Relaxed surfaces of MnCo5Ga2 (P4/mmm)

Miller indices refer to the conventional cell with roughly a = 4.0 Å, c = 5.7 Å. A slab's termination, or an adsorbate's site, needn't be the most stable one. Unless it was free, the lattice is the bulk crystal's, which may come from another functional.

A (112) slab (25 Co, 10 Ga and 5 Mn atoms, net moment 49.3 μB), relaxed in RPBE:
40
Lattice="5.7629 0 0 0 8.1736 0 0 0 22.499" pbc="T T F"
Ga 2.881 0.052 6.941
Ga 2.881 4.052 7.063
Co 1.415 2.002 7.224
Co 4.348 2.002 7.224
Mn 0 4.111 7.151
Co 1.501 6.19 7.258
Co 4.262 6.19 7.258
Co 0 8.163 7.267
Co 1.473 0.016 9.157
Co 4.289 0.016 9.157
Ga 0 2.077 9.248
Mn 2.881 2.088 9.19
Co 1.443 4.145 9.214
Co 4.32 4.145 9.214
Ga 0 6.172 9.223
Co 2.881 6.151 9.196
Mn 0 0.047 11.25
Ga 2.881 0.047 11.25
Co 0 4.134 11.25
Ga 2.881 4.134 11.25
Co 1.448 6.154 11.228
Co 4.314 6.154 11.228
Co 1.448 2.114 11.271
Co 4.314 2.114 11.271
Co 1.473 0.078 13.342
Co 4.289 0.078 13.342
Ga 0 2.096 13.276
Co 2.881 2.117 13.303
Co 1.443 4.123 13.285
Co 4.32 4.123 13.285
Ga 0 6.191 13.251
Mn 2.881 6.18 13.309
Co 0 0.105 15.232
Co 1.501 2.078 15.241
Co 4.262 2.078 15.241
Mn 0 4.157 15.348
Co 1.415 6.266 15.275
Co 4.348 6.266 15.275
Ga 2.881 4.216 15.436
Ga 2.881 0.042 15.558

A (112) slab with O added as an adsorbate (50 Co, 20 Ga, 10 Mn and 1 O atoms, net moment 96.8 μB), relaxed in RPBE with the first 48 atoms held:
81
Lattice="5.7629 8.1736 0 -5.7629 8.1736 0 0 0 22.499" pbc="T T F"
Ga -2.881 8.226 5.691
Ga 2.881 8.226 5.691
Ga -2.881 12.225 5.813
Ga 2.881 12.225 5.813
Mn 0 4.111 5.901
Mn 0 12.284 5.901
Co -4.262 6.19 6.008
Co -1.501 6.19 6.008
Co 1.501 6.19 6.008
Co 4.262 6.19 6.008
Co 0 8.163 6.017
Co -4.348 10.176 5.974
Co -1.415 10.176 5.974
Co 1.415 10.176 5.974
Co 4.348 10.176 5.974
Co 0 16.337 6.017
Co -2.881 6.151 7.946
Co 2.881 6.151 7.946
Co -4.289 8.19 7.907
Co -1.473 8.19 7.907
Co 1.473 8.19 7.907
Co 4.289 8.19 7.907
Mn -2.881 10.261 7.94
Mn 2.881 10.261 7.94
Ga 0 2.077 7.998
Co -1.443 4.145 7.964
Co 1.443 4.145 7.964
Ga 0 6.172 7.973
Ga 0 10.25 7.998
Co -1.443 12.319 7.964
Co 1.443 12.319 7.964
Ga 0 14.345 7.973
Mn 0 0.047 10
Co -1.448 2.114 10.021
Co 1.448 2.114 10.021
Ga -2.881 4.134 10
Co 0 4.134 10
Ga 2.881 4.134 10
Co -4.314 6.154 9.978
Co -1.448 6.154 9.978
Co 1.448 6.154 9.978
Co 4.314 6.154 9.978
Ga -2.881 8.221 10
Mn 0 8.221 10
Ga 2.881 8.221 10
Co -1.448 10.288 10.021
Co 1.448 10.288 10.021
Co 0 12.308 10
Ga 0 2.084 12.008
Co -1.425 4.128 12.05
Co 1.425 4.128 12.05
Mn -2.876 6.187 12.045
Ga 0 6.207 12.011
Mn 2.876 6.187 12.045
Ga 0 10.278 12.022
Co -1.443 12.303 12.024
Co 1.443 12.303 12.024
Ga 0 14.369 12
Co -4.289 8.261 12.092
Co -1.475 8.264 12.089
Co 1.475 8.264 12.089
Co 4.289 8.261 12.092
Co -2.895 10.294 12.07
Co 2.895 10.294 12.07
Co 0 0.015 13.986
Co -4.327 6.273 14.014
Co -1.442 6.289 14.027
Co 1.442 6.289 14.027
Co 4.327 6.273 14.014
Co 0 8.292 13.978
Co -1.497 10.267 13.984
Co 1.497 10.267 13.984
Co -1.402 2.128 14.077
Co 1.402 2.128 14.077
Mn 0 4.286 14.122
Mn 0 12.342 14.089
Ga -2.907 4.22 14.155
Ga 2.907 4.22 14.155
Ga -2.916 8.273 14.285
Ga 2.916 8.273 14.285
O 0 2.786 15.171

A (112) slab with O added as an adsorbate (50 Co, 20 Ga, 10 Mn and 1 O atoms, net moment 98 μB), relaxed in RPBE with the first 48 atoms held:
81
Lattice="5.7629 8.1736 0 -5.7629 8.1736 0 0 0 22.499" pbc="T T F"
Ga -2.881 8.226 5.691
Ga 2.881 8.226 5.691
Ga -2.881 12.225 5.813
Ga 2.881 12.225 5.813
Mn 0 4.111 5.901
Mn 0 12.284 5.901
Co -4.262 6.19 6.008
Co -1.501 6.19 6.008
Co 1.501 6.19 6.008
Co 4.262 6.19 6.008
Co 0 8.163 6.017
Co -4.348 10.176 5.974
Co -1.415 10.176 5.974
Co 1.415 10.176 5.974
Co 4.348 10.176 5.974
Co 0 16.337 6.017
Co -2.881 6.151 7.946
Co 2.881 6.151 7.946
Co -4.289 8.19 7.907
Co -1.473 8.19 7.907
Co 1.473 8.19 7.907
Co 4.289 8.19 7.907
Mn -2.881 10.261 7.94
Mn 2.881 10.261 7.94
Ga 0 2.077 7.998
Co -1.443 4.145 7.964
Co 1.443 4.145 7.964
Ga 0 6.172 7.973
Ga 0 10.25 7.998
Co -1.443 12.319 7.964
Co 1.443 12.319 7.964
Ga 0 14.345 7.973
Mn 0 0.047 10
Co -1.448 2.114 10.021
Co 1.448 2.114 10.021
Ga -2.881 4.134 10
Co 0 4.134 10
Ga 2.881 4.134 10
Co -4.314 6.154 9.978
Co -1.448 6.154 9.978
Co 1.448 6.154 9.978
Co 4.314 6.154 9.978
Ga -2.881 8.221 10
Mn 0 8.221 10
Ga 2.881 8.221 10
Co -1.448 10.288 10.021
Co 1.448 10.288 10.021
Co 0 12.308 10
Ga 0 2.091 12.015
Ga 0 6.161 11.998
Co -2.861 10.289 12.033
Ga 0 10.281 12.012
Co 2.861 10.289 12.033
Co -1.433 12.315 12.024
Co 1.433 12.315 12.024
Ga 0 14.391 12.001
Co -1.448 4.1 12.059
Co 1.448 4.1 12.059
Mn -2.876 6.186 12.068
Mn 2.876 6.186 12.068
Co -1.45 8.247 12.071
Co 1.449 8.247 12.071
Co -4.296 8.268 12.127
Co 4.296 8.268 12.127
Co -1.375 6.209 14.028
Co 1.375 6.209 14.028
Co -4.372 6.351 14.03
Co 4.372 6.351 14.03
Co 0 8.272 13.98
Co -4.084 10.266 14.038
Co -1.457 10.281 13.985
Co 1.456 10.281 13.985
Co 4.084 10.266 14.038
Co 0 0.204 14.119
Mn 0 12.378 14.094
Mn 0 4.062 14.199
Ga -2.948 4.27 14.188
Ga 2.948 4.27 14.189
Ga -2.764 8.192 14.282
Ga 2.764 8.192 14.281
O 0 2.081 14.974

A (112) slab (50 Co, 20 Ga and 10 Mn atoms, net moment 98.1 μB), relaxed in RPBE with the first 48 atoms held:
80
Lattice="5.7629 8.1736 0 -5.7629 8.1736 0 0 0 22.499" pbc="T T F"
Ga -2.881 8.226 5.691
Ga 2.881 8.226 5.691
Ga -2.881 12.225 5.813
Ga 2.881 12.225 5.813
Mn 0 4.111 5.901
Mn 0 12.284 5.901
Co -4.262 6.19 6.008
Co -1.501 6.19 6.008
Co 1.501 6.19 6.008
Co 4.262 6.19 6.008
Co 0 8.163 6.017
Co -4.348 10.176 5.974
Co -1.415 10.176 5.974
Co 1.415 10.176 5.974
Co 4.348 10.176 5.974
Co 0 16.337 6.017
Co -2.881 6.151 7.946
Co 2.881 6.151 7.946
Co -4.289 8.19 7.907
Co -1.473 8.19 7.907
Co 1.473 8.19 7.907
Co 4.289 8.19 7.907
Mn -2.881 10.261 7.94
Mn 2.881 10.261 7.94
Ga 0 2.077 7.998
Co -1.443 4.145 7.964
Co 1.443 4.145 7.964
Ga 0 6.172 7.973
Ga 0 10.25 7.998
Co -1.443 12.319 7.964
Co 1.443 12.319 7.964
Ga 0 14.345 7.973
Mn 0 0.047 10
Co -1.448 2.114 10.021
Co 1.448 2.114 10.021
Ga -2.881 4.134 10
Co 0 4.134 10
Ga 2.881 4.134 10
Co -4.314 6.154 9.978
Co -1.448 6.154 9.978
Co 1.448 6.154 9.978
Co 4.314 6.154 9.978
Ga -2.881 8.221 10
Mn 0 8.221 10
Ga 2.881 8.221 10
Co -1.448 10.288 10.021
Co 1.448 10.288 10.021
Co 0 12.308 10
Ga 0 2.103 12.023
Co -1.444 4.131 12.034
Co 1.444 4.131 12.034
Ga 0 6.199 12.005
Ga 0 10.276 12.024
Co -1.444 12.303 12.035
Co 1.444 12.303 12.035
Ga 0 14.371 12.005
Mn -2.882 6.186 12.056
Mn 2.882 6.186 12.056
Co -4.29 8.258 12.091
Co -1.474 8.258 12.092
Co 1.474 8.258 12.092
Co 4.29 8.258 12.091
Co -2.881 10.295 12.062
Co 2.881 10.295 12.062
Co 0 0.106 13.98
Co -4.337 6.275 14.025
Co -1.428 6.277 14.025
Co 1.428 6.277 14.025
Co 4.337 6.275 14.025
Co 0 8.279 13.98
Co -4.273 10.263 13.987
Co -1.491 10.261 13.991
Co 1.491 10.261 13.991
Co 4.273 10.263 13.987
Mn 0 4.175 14.094
Mn 0 12.346 14.095
Ga -2.881 4.216 14.186
Ga 2.881 4.216 14.186
Ga -2.886 8.238 14.304
Ga 2.886 8.238 14.304
